Relaxed structures from a DFT study of a free-standing (110) film of 10 cation layers cut from rock salt (Fm-3m) MgO; in-plane lattice relaxed, with areas as cut, bare

They can include metastable forms, forms that only their symmetry keeps from distorting, and reference structures, such as a clean host or a free molecule. Many lattices were held, and may come from another functional. Learned potentials proposed many of the starting structures, and made any amorphous part.

A film (10 Mg and 10 O atoms), relaxed in r2SCAN+rVV10 with the lattice free:
20
Lattice="3.0387 0 0 0 4.06 0 0 0 27.3" pbc="T T F"
O 1.519 0.001 7.007
Mg 1.519 2.031 7.092
Mg 3.038 0.001 8.368
O 3.038 2.031 8.426
O 1.519 0.001 9.939
Mg 1.519 2.031 9.959
Mg 3.038 0.001 11.408
O 3.038 2.031 11.417
O 1.519 0.001 12.907
Mg 1.519 2.031 12.913
Mg 3.038 0.001 14.387
O 3.038 2.031 14.393
O 1.519 0.001 15.883
Mg 1.519 2.031 15.893
Mg 3.038 0.001 17.341
O 3.038 2.03 17.361
O 1.519 0 18.874
Mg 1.519 2.03 18.932
Mg 3.038 0 20.209
O 3.038 2.031 20.293
